Relaxed surfaces of ScZr5N4 (C2/m)

Miller indices refer to the conventional cell with roughly a = 14.0 Å, b = 3.3 Å, c = 6.6 Å, beta = 104.0°. A slab's termination, or an adsorbate's site, needn't be the most stable one. Unless it was free, the lattice is the bulk crystal's, which may come from another functional.

A (11-2) slab (20 N, 5 Sc and 25 Zr atoms), relaxed in r2SCAN:
50
Lattice="7.1114 0 0 3.0896 8.7675 0 0 0 24.4524" pbc="T T F"
N 4.997 0.78 7.546
N 2.351 6.573 7.513
N 5.208 8.075 7.494
N 7.835 2.236 7.616
Zr 4.432 6.044 7.567
Zr 7.405 7.417 7.604
Sc 7.105 0.005 7.727
Zr 2.789 1.384 7.702
Zr 5.774 2.83 7.678
Zr 8.659 4.437 7.74
N 0.019 0.003 9.928
Zr 5.029 0.76 9.857
N 2.856 1.47 9.887
Sc 7.864 2.175 9.947
N 5.77 2.911 9.882
N 8.593 4.381 9.924
Zr 6.462 5.06 9.939
Zr 9.431 6.589 9.915
Zr 5.232 8.073 9.85
Zr 3.581 3.6 9.957
Zr 2.909 1.514 12.13
Zr 5.8 2.966 12.125
N 0.784 2.183 12.215
N 3.612 3.644 12.233
Sc 8.622 4.369 12.226
N 6.521 5.094 12.22
N 9.349 6.556 12.237
Zr 10.167 8.753 12.226
Zr 4.333 5.773 12.327
Zr 7.224 7.225 12.323
Zr 7.814 2.15 14.537
Zr 3.671 3.679 14.513
N 1.54 4.358 14.529
Zr 6.552 5.139 14.495
Sc 9.38 6.564 14.505
N 10.114 8.735 14.524
Zr 4.901 0.666 14.602
N 4.364 5.828 14.57
N 7.277 7.269 14.565
Zr 5.104 7.979 14.595
Zr 8.586 4.302 16.713
Sc 10.14 8.734 16.726
Zr 2.729 1.321 16.848
Zr 4.359 5.908 16.775
N 2.298 6.502 16.837
Zr 7.344 7.355 16.75
N 7.782 2.166 16.94
Zr 5.701 2.695 16.886
N 5.136 7.958 16.906
N 4.925 0.664 16.959
